Relaxed structures from a DFT study of these cases:
- the reaction Ru(chd)(CO)3 → Ru(chd)(CO)2* + CO (Ru(chd)(CO)3 = tricarbonyl(1,3-cyclohexadiene)ruthenium) on methylated amorphous SiO2 (a model of SiOCH), with 2.8 Si-CH3 and 1.4 OH per nm²
- the reaction O-H* + Ru(chd)(CO)3 → O-Ru(CO)3(chd·H)* (Ru(chd)(CO)3 = tricarbonyl(1,3-cyclohexadiene)ruthenium) on methylated amorphous SiO2 (a model of SiOCH), with 2.8 Si-CH3 and 1.4 OH per nm²
- tricarbonyl(1,3-cyclohexadiene)ruthenium adsorbed on methylated amorphous SiO2 (a model of SiOCH), with 2.8 Si-CH3 and 1.4 OH per nm²

They can include metastable forms and reference structures, such as a clean host or a free molecule. Learned potentials proposed many of the starting structures, and made any amorphous part.

A slab (C12H28O58RuSi29), relaxed in r2SCAN+rVV10 with the first 34 atoms held:
128
Lattice="12.0481 0 0 -0.1842 12.0409 0 0 0 32.5" pbc="T T F"
H 6.495 8.504 6
H 1.397 2.37 6.221
H 5.891 4.253 6.189
H 11.44 11.547 6.236
O 0.269 11.591 6.618
O 0.771 2.226 6.933
O 8.161 3.645 7.092
H 10.633 4.226 7.212
Si 6.606 3.958 7.436
Si 6.571 8.685 7.449
Si 0.771 0.764 7.654
O 7.192 10.182 7.744
H 2.94 4.14 7.884
Si 9.444 3.98 8.027
O 5.941 2.668 8.148
O 7.549 7.546 8.092
O 5.076 8.57 8.086
O 2.237 0.405 8.21
O 6.488 5.182 8.481
O 9.145 0.083 8.704
O 11.695 0.874 8.784
O 9.067 5.368 8.81
O 3.884 10.753 8.875
O 9.703 2.679 8.951
Si 7.654 6.183 8.968
Si 7.948 10.878 9.001
Si 3.326 0.06 9.347
Si 10.2 1.178 9.301
Si 4.285 9.267 9.312
O 8.806 9.659 9.647
O 2.968 8.441 9.835
O 6.863 11.426 10.101
O 5.329 9.28 10.562
O 2.308 11.819 10.685
Si 3.019 4.297 9.328
O 3.017 5.892 9.461
O 4.471 1.164 9.661
Si 5.366 2.513 9.667
O 4.387 3.746 9.99
O 1.807 3.588 10.142
O 7.312 6.456 10.52
Si 2.85 7.02 10.573
O 6.539 2.622 10.8
O 10.332 1.098 10.905
Si 9.199 9.483 11.215
O 1.404 6.779 11.272
O 11.729 3.281 11.534
O 10.676 10.029 11.501
O 4.134 7.03 11.578
Si 1.303 3.313 11.658
O 9.019 7.969 11.716
Si 7.089 11.47 11.716
Si 10.466 2.357 11.914
O 9.035 3.165 11.865
Si 4.968 8.399 11.916
Si 7.574 2.412 12.032
Si 7.676 7.091 11.955
Si 2.005 0.284 12.136
O 7.941 0.849 12.059
O 8.173 10.353 12.098
O 1.948 1.919 12.213
O 0.321 11.807 12.357
O 6.407 7.962 12.513
O 1.71 4.567 12.632
Si 1.174 6.113 12.741
O 5.86 11.274 12.742
Si 11.423 10.597 12.813
O 3.977 9.248 12.864
O 8.012 5.98 13.052
O 2.743 11.615 13.26
O 10.77 1.841 13.407
O 11.723 6.095 13.365
O 0.217 9.335 13.359
O 7.057 2.769 13.523
H 9.153 3.904 13.745
O 1.952 7.178 13.706
O 10.386 11.259 13.899
Si 3.361 10.278 13.957
Si 1.147 8.454 14.361
Si 5.966 11.251 14.414
Si 10.289 0.722 14.467
O 9.142 4.284 14.634
Si 8.51 5.796 14.596
H 7.111 9.138 14.596
O 8.765 1.061 14.824
H 8.284 10.432 14.813
O 6.218 0.737 14.917
Si 7.347 1.893 14.911
Si 11.333 6.432 14.949
O 2.266 9.495 14.874
O 4.533 10.712 14.949
O 9.752 6.798 14.965
C 7.268 10.122 15.039
O 0.133 7.768 15.416
H 6.223 5.624 15.464
H 11.319 4.125 15.733
O 11.255 0.889 15.79
C 7.137 6.138 15.762
H 6.935 7.211 15.763
H 11.54 1.785 15.988
H 0.855 4.893 16.013
H 10.417 9.686 16.033
C 11.821 5.039 16.05
H 7.158 10.044 16.123
H 6.331 3.524 16.415
C 7.17 2.832 16.471
H 8.067 3.384 16.74
H 0.621 10.498 16.734
H 7.385 5.85 16.784
H 11.549 5.242 17.088
C 10.577 9.888 17.087
H 6.952 2.108 17.257
C 11.878 10.335 17.461
H 8.765 8.953 17.743
H 10.196 7.964 17.944
C 8.595 11.983 17.864
Ru 10.46 11.975 17.871
C 9.815 8.989 18.041
O 7.455 11.834 18.007
C 10.858 1.541 18.826
C -0.015 10.783 18.788
H 0.915 11.2 19.151
O 10.965 2.512 19.441
C 9.954 9.482 19.492
C 10.798 10.741 19.552
H 8.972 9.697 19.919
H 10.406 8.711 20.126
H 10.822 11.219 20.527

A slab (C13H28O59RuSi29), relaxed in r2SCAN+rVV10 with the first 34 atoms held:
130
Lattice="12.0481 0 0 -0.1842 12.0409 0 0 0 32.5" pbc="T T F"
H 6.495 8.504 6
H 1.397 2.37 6.221
H 5.891 4.253 6.189
H 11.44 11.547 6.236
O 0.269 11.59 6.618
O 0.771 2.226 6.933
O 8.161 3.645 7.092
H 10.634 4.226 7.212
Si 6.606 3.958 7.436
Si 6.571 8.685 7.449
Si 0.771 0.764 7.654
O 7.192 10.182 7.744
H 2.94 4.14 7.884
Si 9.444 3.98 8.027
O 5.941 2.668 8.148
O 7.549 7.546 8.092
O 5.076 8.57 8.086
O 2.237 0.405 8.21
O 6.488 5.182 8.481
O 9.145 0.083 8.704
O 11.695 0.874 8.784
O 9.067 5.368 8.81
O 3.884 10.753 8.875
O 9.703 2.679 8.951
Si 7.654 6.183 8.968
Si 7.948 10.878 9
Si 3.326 0.06 9.346
Si 10.2 1.178 9.301
Si 4.285 9.267 9.312
O 8.806 9.659 9.647
O 2.968 8.441 9.835
O 6.863 11.426 10.101
O 5.329 9.28 10.562
O 2.308 11.819 10.685
Si 3.012 4.297 9.333
O 3.01 5.892 9.471
O 4.474 1.163 9.663
Si 5.366 2.515 9.669
O 4.381 3.744 9.991
O 1.801 3.597 10.157
O 7.308 6.465 10.516
Si 2.851 7.024 10.583
O 6.54 2.635 10.806
O 10.326 1.083 10.903
Si 9.209 9.48 11.209
O 1.413 6.792 11.296
O 10.694 10.015 11.459
O 11.731 3.25 11.561
O 4.139 7.034 11.583
Si 1.302 3.314 11.675
O 9.021 7.969 11.72
Si 7.097 11.466 11.714
Si 10.471 2.319 11.939
O 9.047 3.15 11.882
Si 4.971 8.403 11.92
Si 7.579 2.415 12.034
Si 7.676 7.093 11.953
Si 2.009 0.293 12.133
O 7.932 0.85 12.054
O 8.189 10.358 12.094
O 1.974 1.928 12.224
O 0.32 11.829 12.332
O 6.412 7.969 12.518
O 1.691 4.573 12.651
Si 1.163 6.122 12.76
Si 11.448 10.588 12.766
O 5.872 11.268 12.75
O 3.98 9.251 12.87
O 8.003 5.964 13.035
O 0.298 9.344 13.264
O 2.744 11.62 13.259
O 10.763 1.784 13.423
O 11.701 6.132 13.355
O 7.062 2.761 13.533
H 9.222 3.898 13.71
O 1.939 7.166 13.751
O 10.402 11.204 13.856
Si 3.355 10.282 13.959
Si 1.141 8.477 14.347
Si 5.963 11.255 14.417
Si 10.296 0.647 14.481
O 9.189 4.275 14.6
Si 8.51 5.764 14.572
H 8.268 10.358 14.714
O 8.75 0.981 14.796
H 7.024 9.118 14.756
O 6.205 0.741 14.935
Si 7.374 1.862 14.897
Si 11.306 6.486 14.937
O 2.266 9.503 14.883
O 9.713 6.803 14.959
O 4.529 10.717 14.953
C 7.265 10.136 15.066
H 6.239 5.441 15.43
O 0.056 7.866 15.377
H 1.618 1.085 15.579
H 11.475 4.169 15.727
C 7.109 6.028 15.729
H 6.822 7.082 15.706
O 11.174 0.708 15.833
H 3.77 2.423 15.855
H 0.905 5.092 16.064
C 11.86 5.135 16.053
H 7.257 10.171 16.159
C 2.319 0.876 16.377
H 10.93 1.356 16.502
C 3.508 1.625 16.541
C 7.32 2.764 16.492
H 6.426 3.38 16.591
H 8.197 3.385 16.649
H 7.365 5.78 16.759
H 11.531 5.311 17.079
H 7.288 2.004 17.276
H 3.127 10.282 17.318
H 0.869 11.529 17.399
C 1.852 11.988 17.429
H 5.058 11.507 17.547
C 4.24 1.338 17.737
H 5.054 2.012 17.978
C 2.964 11.13 17.992
C 0.323 2.357 18.205
O 11.226 2.499 18.163
C 4.257 11.94 18.158
Ru 2.186 2.021 18.253
C 2.639 3.877 18.393
O 2.936 4.983 18.457
H 2.645 10.711 18.948
H 4.604 11.911 19.193
C 2.348 1.478 20.078
O 2.49 1.097 21.148
